Relaxed structures from a DFT study of a free-standing 0.55 nm diameter [100] nanowire of TiSi2 (Cmcm); 6 atoms per repeat

They can include metastable forms, forms that only their symmetry keeps from distorting, and reference structures, such as a clean host or a free molecule. Many lattices were held, and may come from another functional.

A wire (4 Si and 2 Ti atoms), relaxed in PBEsol:
6
Lattice="3.5282 0 0 0 15.2 0 0 -7.6 13.1636" pbc="T F F"
Si 0.006 3.828 5.386
Si 1.77 2.096 5.676
Si 1.769 5.547 5.761
Ti 0.005 2.174 7.383
Ti 0.005 5.385 7.462
Si 1.769 3.77 7.822

A wire (4 Si and 2 Ti atoms), relaxed in r2SCAN:
6
Lattice="3.5282 0 0 0 15.2 0 0 -7.6 13.1636" pbc="T F F"
Si 0 3.8 5.388
Si 1.764 2.069 5.709
Si 1.764 5.531 5.709
Ti 0 2.179 7.429
Ti 0 5.421 7.429
Si 1.764 3.8 7.829

A wire (4 Si and 2 Ti atoms, net moment 0.8 μB), relaxed in r2SCAN:
6
Lattice="3.5282 0 0 0 15.2 0 0 -7.6 13.1636" pbc="T F F"
Si 0 3.827 5.456
Si 1.764 2.051 5.688
Si 1.764 5.53 5.653
Ti 0 2.175 7.4
Ti 0 5.422 7.419
Si 1.764 3.795 7.874
